Relaxed structures: R-3m MoB2(01-12) on Pm-3n Nb3Pt(111)

4 cells of MoB2(01-12) on 2 of Nb3Pt(111), with [01-1-1] along [10-1]; the film is strained by +5.0% and +1.6% in the plane and −1.3% along its normal. The learned potential PET-MAD placed the film on the substrate, for up to three pairs of terminations. DFT then relaxed up to 6 Å on each side of the interface, with the rest of the substrate held and the rest of the film rigid, and the same atoms of each slab alone.

The interface (80 B, 40 Mo, 48 Nb and 16 Pt atoms), relaxed in r2SCAN+rVV10:
184
Lattice="7.2961 0 0 0 12.6371 0 0 0 38.4" pbc="T T F"
Pt 7.288 4.213 7.57
Pt 3.64 10.532 7.57
Nb 1.774 0.172 8.048
Nb 6.261 1.465 8.045
Nb 2.901 4.696 8.046
Nb 5.422 6.491 8.048
Nb 2.613 7.783 8.045
Nb 6.55 11.015 8.046
Pt 3.646 2.106 8.772
Pt 7.294 8.424 8.772
Nb 0.853 2.54 9.423
Nb 5.413 4.309 9.425
Nb 1.023 5.793 9.42
Nb 4.501 8.859 9.423
Nb 1.765 10.627 9.425
Nb 4.671 12.111 9.42
Pt 0.001 0.004 10.305
Pt 3.649 6.323 10.305
Nb 2.767 0.495 10.9
Nb 5.478 2.151 10.9
Nb 2.691 3.678 10.902
Nb 6.415 6.814 10.9
Nb 1.83 8.469 10.9
Nb 6.339 9.997 10.902
Pt 7.295 4.212 11.639
Pt 3.647 10.531 11.639
Nb 5.452 0.004 12.407
Nb 0.923 1.592 12.408
Nb 4.564 4.722 12.41
Nb 1.804 6.323 12.407
Nb 4.571 7.911 12.408
Nb 0.916 11.041 12.41
Pt 3.648 2.106 13.115
Pt 0 8.425 13.115
Nb 6.288 2.652 13.805
Nb 2.739 12.065 13.821
Nb 1.852 4.242 13.916
Nb 6.416 5.841 13.894
Nb 5.437 10.391 13.886
Nb 2.721 8.908 13.951
Pt 0.099 -0.001 14.433
Pt 3.628 6.349 14.671
Nb 4.464 0.562 15.299
Nb 1.842 2.14 15.319
Nb 4.554 3.85 15.417
Nb 0.985 6.867 15.528
Nb 0.893 9.793 15.536
Nb 5.564 8.166 15.693
Pt 0.019 4.223 15.953
Pt 3.614 10.468 16.115
Nb 6.188 11.211 16.246
Nb 6.363 1.618 16.434
Nb 2.034 12.445 16.701
Nb 2.895 4.95 17.217
Nb 3.045 8.063 17.168
Pt 3.405 2.119 17.468
Pt 0.312 8.366 17.84
Nb 0.543 2.131 18.266
Nb 0.284 5.373 18.258
Nb 0.227 11.477 18.382
Nb 5.367 3.696 18.496
Nb 5.275 6.841 18.482
Nb 5.21 9.864 18.518
Nb 5.214 0.352 18.577
Mo 2.234 9.959 19.391
Mo 2.285 0.462 19.532
Mo 2.238 6.79 19.464
Mo 2.285 3.657 19.57
B 3.978 5.227 19.636
B 3.923 8.341 19.673
B 4.013 2.061 19.753
B 3.957 11.479 19.761
B 0.026 0.506 20.006
B 0.044 3.68 19.98
B 0.019 6.888 19.986
B 0.01 9.837 19.966
B 4.243 0.459 20.642
B 0.919 2.039 20.645
B 4.277 3.643 20.593
B 0.899 5.207 20.607
B 4.216 6.777 20.564
B 0.891 8.377 20.567
B 4.179 9.922 20.593
B 0.907 11.549 20.625
Mo 5.985 2.059 21.076
Mo 5.981 5.218 21.061
Mo 5.948 8.365 21.085
Mo 5.965 11.512 21.102
Mo 2.884 5.227 21.838
Mo 2.872 8.367 21.838
Mo 2.89 2.05 21.876
Mo 2.872 11.5 21.852
B 4.647 0.464 22.317
B 4.647 3.64 22.3
B 4.62 6.782 22.288
B 4.617 9.942 22.302
B 0.719 2.057 22.434
B 0.709 5.226 22.415
B 0.705 8.368 22.418
B 0.705 11.515 22.417
B 1.526 9.938 23.049
B 1.531 0.468 23.059
B 4.902 2.054 23.126
B 1.531 3.637 23.058
B 4.882 5.213 23.122
B 1.526 6.795 23.05
B 4.879 8.361 23.116
B 4.878 11.519 23.133
Mo 6.644 0.464 23.585
Mo 6.643 3.642 23.581
Mo 6.642 6.789 23.58
Mo 6.643 9.948 23.586
Mo 3.546 0.464 24.342
Mo 3.546 3.623 24.342
Mo 3.546 6.783 24.342
Mo 3.546 9.942 24.342
B 5.299 2.051 24.801
B 5.299 5.21 24.801
B 5.299 8.37 24.801
B 5.299 11.529 24.801
B 1.365 0.483 24.871
B 1.365 3.642 24.871
B 1.365 6.801 24.871
B 1.365 9.961 24.871
B 2.191 2.046 25.545
B 2.191 5.205 25.545
B 2.191 8.364 25.545
B 2.191 11.523 25.545
B 5.558 0.471 25.616
B 5.558 3.63 25.616
B 5.558 6.789 25.616
B 5.558 9.949 25.616
Mo 0.011 2.058 26.077
Mo 0.011 5.217 26.077
Mo 0.011 8.377 26.077
Mo 0.011 11.536 26.077
Mo 4.213 2.05 26.855
Mo 4.213 5.209 26.855
Mo 4.213 8.368 26.855
Mo 4.213 11.527 26.855
B 5.971 0.474 27.308
B 5.971 3.633 27.308
B 5.971 6.792 27.308
B 5.971 9.952 27.308
B 2.014 2.054 27.361
B 2.014 5.213 27.361
B 2.014 8.373 27.361
B 2.014 11.532 27.361
B 2.836 0.474 28.005
B 2.836 3.634 28.005
B 2.836 6.793 28.005
B 2.836 9.952 28.005
B 6.226 2.053 28.144
B 6.226 5.212 28.144
B 6.226 8.371 28.144
B 6.226 11.531 28.144
Mo 0.66 0.474 28.541
Mo 0.66 3.633 28.541
Mo 0.66 6.792 28.541
Mo 0.66 9.952 28.541
Mo 4.892 0.471 29.298
Mo 4.892 3.631 29.298
Mo 4.892 6.79 29.298
Mo 4.892 9.949 29.298
B 2.653 0.475 29.923
B 2.653 3.634 29.923
B 2.653 6.793 29.923
B 2.653 9.953 29.923
B 6.502 2.053 29.977
B 6.502 5.212 29.977
B 6.502 8.371 29.977
B 6.502 11.53 29.977
B 3.369 2.056 30.156
B 3.369 5.216 30.156
B 3.369 8.375 30.156
B 3.369 11.534 30.156
B 6.914 0.473 30.613
B 6.914 3.633 30.613
B 6.914 6.792 30.613
B 6.914 9.951 30.613
Mo 1.215 2.055 30.865
Mo 1.215 5.214 30.865
Mo 1.215 8.374 30.865
Mo 1.215 11.533 30.865

The strained slab of R-3m MoB2(01-12) alone (80 B and 40 Mo atoms), relaxed in r2SCAN+rVV10:
120
Lattice="7.2961 0 0 0 12.6371 0 0 0 25.6" pbc="T T F"
Mo 2.256 0.449 7.218
Mo 2.256 3.608 7.218
Mo 2.256 6.768 7.218
Mo 2.256 9.927 7.218
B 3.929 2.029 7.363
B 3.929 5.188 7.363
B 3.929 8.348 7.362
B 3.929 11.507 7.362
B 0.104 0.449 7.873
B 0.104 3.608 7.873
B 0.104 6.767 7.873
B 0.103 9.927 7.873
B 4.329 0.45 7.961
B 4.329 3.609 7.961
B 4.329 6.768 7.961
B 4.329 9.928 7.961
B 0.821 2.029 8.072
B 0.821 5.188 8.072
B 0.821 8.347 8.072
B 0.821 11.507 8.072
Mo 5.9 2.03 8.711
Mo 5.9 5.189 8.711
Mo 5.9 8.349 8.711
Mo 5.9 11.508 8.711
Mo 2.823 2.029 9.475
Mo 2.823 5.188 9.475
Mo 2.823 8.348 9.475
Mo 2.823 11.507 9.475
B 4.568 0.449 9.859
B 4.568 3.608 9.859
B 4.568 6.767 9.859
B 4.568 9.927 9.859
B 0.674 2.03 10.031
B 0.674 5.19 10.031
B 0.674 8.349 10.031
B 0.674 11.508 10.031
B 1.494 0.45 10.644
B 1.494 3.609 10.644
B 1.494 6.768 10.644
B 1.494 9.927 10.644
B 4.82 2.028 10.7
B 4.82 5.188 10.7
B 4.82 8.347 10.7
B 4.82 11.506 10.7
Mo 6.591 0.452 11.156
Mo 6.591 3.612 11.156
Mo 6.591 6.771 11.156
Mo 6.591 9.93 11.156
Mo 3.504 0.443 11.933
Mo 3.504 3.603 11.933
Mo 3.504 6.762 11.933
Mo 3.504 9.921 11.933
B 5.256 2.03 12.392
B 5.256 5.19 12.392
B 5.256 8.349 12.392
B 5.256 11.508 12.392
B 1.323 0.462 12.462
B 1.323 3.621 12.462
B 1.323 6.781 12.462
B 1.323 9.94 12.462
B 2.148 2.025 13.136
B 2.148 5.184 13.136
B 2.148 8.343 13.136
B 2.148 11.503 13.136
B 5.516 0.45 13.207
B 5.516 3.609 13.207
B 5.516 6.769 13.207
B 5.516 9.928 13.207
Mo 7.264 2.037 13.668
Mo 7.264 5.197 13.668
Mo 7.264 8.356 13.668
Mo 7.264 11.515 13.668
Mo 4.171 2.029 14.446
Mo 4.171 5.188 14.446
Mo 4.171 8.348 14.446
Mo 4.171 11.507 14.446
B 5.928 0.453 14.899
B 5.928 3.612 14.899
B 5.928 6.772 14.899
B 5.928 9.931 14.899
B 1.972 2.033 14.952
B 1.972 5.193 14.952
B 1.972 8.352 14.952
B 1.972 11.511 14.952
B 2.793 0.453 15.596
B 2.793 3.613 15.596
B 2.793 6.772 15.596
B 2.793 9.931 15.596
B 6.183 2.032 15.735
B 6.183 5.191 15.735
B 6.183 8.351 15.735
B 6.183 11.51 15.735
Mo 0.618 0.453 16.132
Mo 0.618 3.612 16.132
Mo 0.618 6.772 16.132
Mo 0.618 9.931 16.132
Mo 4.849 0.451 16.889
Mo 4.849 3.61 16.889
Mo 4.849 6.769 16.889
Mo 4.849 9.929 16.889
B 2.61 0.454 17.514
B 2.61 3.613 17.514
B 2.61 6.773 17.514
B 2.61 9.932 17.514
B 6.459 2.032 17.568
B 6.459 5.191 17.568
B 6.459 8.35 17.568
B 6.459 11.51 17.568
B 3.326 2.036 17.747
B 3.326 5.195 17.747
B 3.326 8.354 17.747
B 3.326 11.514 17.747
B 6.871 0.453 18.204
B 6.871 3.612 18.204
B 6.871 6.771 18.204
B 6.871 9.931 18.204
Mo 1.172 2.034 18.456
Mo 1.172 5.194 18.456
Mo 1.172 8.353 18.456
Mo 1.172 11.512 18.456

The interface (80 B, 40 Mo, 48 Nb and 16 Pt atoms), relaxed in r2SCAN+rVV10:
184
Lattice="7.2961 0 0 0 12.6371 0 0 0 38.4" pbc="T T F"
Nb 1.712 0.264 7.613
Nb 6.216 1.357 7.614
Nb 3.013 4.706 7.61
Nb 5.36 6.582 7.613
Nb 2.568 7.675 7.614
Nb 6.661 11.024 7.61
Pt 3.644 2.106 8.219
Pt 7.292 8.424 8.219
Nb 0.985 5.72 8.848
Nb 4.633 12.038 8.848
Nb 0.807 2.616 8.854
Nb 5.497 4.307 8.856
Nb 4.455 8.934 8.854
Nb 1.849 10.626 8.856
Pt 0.003 0.003 9.851
Pt 3.651 6.321 9.851
Nb 2.764 0.491 10.357
Nb 5.481 2.147 10.359
Nb 2.691 3.681 10.359
Nb 6.412 6.81 10.357
Nb 1.833 8.466 10.359
Nb 6.339 10 10.359
Pt 7.294 4.213 11.143
Pt 3.646 10.532 11.143
Nb 5.438 0.004 11.883
Nb 0.93 1.607 11.882
Nb 4.572 4.71 11.887
Nb 1.79 6.322 11.883
Nb 4.578 7.926 11.882
Nb 0.924 11.028 11.887
Pt 3.648 2.106 12.596
Pt 0 8.425 12.596
Nb 6.398 2.648 13.317
Nb 1.877 4.243 13.338
Nb 2.723 12.124 13.345
Nb 6.367 5.871 13.415
Nb 2.706 8.954 13.413
Nb 5.429 10.488 13.377
Pt 7.261 12.584 13.989
Pt 3.61 6.381 14.188
Nb 4.561 0.483 14.784
Nb 1.852 2.132 14.803
Nb 4.573 3.808 14.769
Nb 0.864 10.003 14.86
Nb 0.86 6.921 14.991
Nb 5.376 8.391 14.967
Pt 0.146 4.338 15.519
Pt 3.5 10.503 15.681
Nb 6.51 1.659 15.997
Nb 1.762 12.539 16.137
Nb 6.092 10.904 16.248
Nb 2.805 4.692 16.352
Nb 2.526 7.968 16.535
Nb 5.551 6.302 16.557
Pt 3.765 2.159 16.802
Pt 7.173 8.611 17.181
Nb 5.871 3.671 17.545
Pt 7.025 12.63 17.808
Nb 4.141 9.28 18.145
Nb 4.012 12.503 18.165
Nb 1.131 5.082 18.282
Nb 1.706 10.764 18.331
Pt 3.631 6.312 18.434
Nb 1.69 1.817 18.472
Mo 5.818 1.687 19.447
Mo 5.951 10.769 19.39
Mo 5.946 7.775 19.526
B 0.285 3.249 19.652
Mo 5.822 4.819 19.672
B 0.372 9.334 19.697
B 0.384 12.612 19.771
B 3.648 1.573 19.91
B 0.274 6.319 19.931
B 3.691 10.935 19.877
B 3.641 4.736 20.069
B 3.752 7.845 20.087
B 0.551 1.592 20.533
B 4.433 3.148 20.521
B 0.609 10.982 20.525
B 4.565 12.557 20.509
B 0.553 4.732 20.618
B 4.492 6.338 20.649
B 0.647 7.865 20.572
B 4.56 9.415 20.581
Mo 2.327 9.421 21.026
Mo 2.332 12.57 20.986
Mo 2.262 3.154 21.06
Mo 2.282 6.288 21.117
Mo 6.487 3.11 21.832
Mo 6.528 9.433 21.844
Mo 6.533 12.595 21.802
Mo 6.521 6.294 21.955
B 0.96 1.534 22.254
B 0.966 4.698 22.31
B 0.984 7.881 22.303
B 0.98 11.021 22.253
B 4.351 12.584 22.343
B 4.319 3.126 22.394
B 4.363 9.433 22.401
B 4.343 6.293 22.467
B 5.155 1.534 23.011
B 5.155 4.701 23.042
B 5.16 7.877 23.05
B 5.172 11.021 23.018
B 1.201 3.111 23.105
B 1.216 6.291 23.13
B 1.233 9.453 23.104
B 1.225 12.596 23.083
Mo 2.966 1.541 23.538
Mo 2.981 11.03 23.537
Mo 2.974 4.717 23.569
Mo 2.974 7.865 23.57
Mo 7.176 1.538 24.324
Mo 7.176 4.697 24.324
Mo 7.176 7.856 24.324
Mo 7.176 11.016 24.324
B 1.632 3.125 24.783
B 1.632 6.284 24.783
B 1.632 9.444 24.783
B 1.632 12.603 24.783
B 4.995 1.557 24.852
B 4.995 4.716 24.852
B 4.995 7.875 24.852
B 4.995 11.034 24.852
B 5.82 3.119 25.526
B 5.82 6.279 25.526
B 5.82 9.438 25.526
B 5.82 12.597 25.526
B 1.891 1.545 25.598
B 1.891 4.704 25.598
B 1.891 7.863 25.598
B 1.891 11.022 25.598
Mo 3.64 3.132 26.058
Mo 3.64 6.291 26.058
Mo 3.64 9.45 26.058
Mo 3.64 12.61 26.058
Mo 0.547 3.123 26.836
Mo 0.547 6.283 26.836
Mo 0.547 9.442 26.836
Mo 0.547 12.601 26.836
B 2.304 1.548 27.289
B 5.644 3.128 27.343
B 2.304 4.707 27.289
B 5.644 6.287 27.343
B 2.304 7.866 27.289
B 5.644 9.446 27.343
B 2.304 11.026 27.289
B 5.644 12.606 27.343
B 6.466 1.548 27.986
B 6.466 4.707 27.986
B 6.466 7.867 27.986
B 6.466 11.026 27.986
B 2.559 3.127 28.125
B 2.559 6.286 28.125
B 2.559 9.445 28.125
B 2.559 12.605 28.125
Mo 4.29 1.548 28.522
Mo 4.29 4.707 28.522
Mo 4.29 7.866 28.522
Mo 4.29 11.025 28.522
Mo 1.225 1.545 29.279
Mo 1.225 4.705 29.279
Mo 1.225 7.864 29.279
Mo 1.225 11.023 29.279
B 6.282 1.549 29.904
B 6.282 4.708 29.904
B 6.282 7.867 29.904
B 6.282 11.026 29.904
B 2.836 3.126 29.958
B 2.836 6.286 29.958
B 2.836 9.445 29.958
B 2.836 12.604 29.958
B 6.998 3.13 30.137
B 6.998 6.29 30.137
B 6.998 9.449 30.137
B 6.998 12.608 30.137
B 3.247 1.547 30.594
B 3.247 4.706 30.594
B 3.247 7.866 30.594
B 3.247 11.025 30.594
Mo 4.844 3.129 30.846
Mo 4.844 6.288 30.846
Mo 4.844 9.447 30.846
Mo 4.844 12.607 30.846
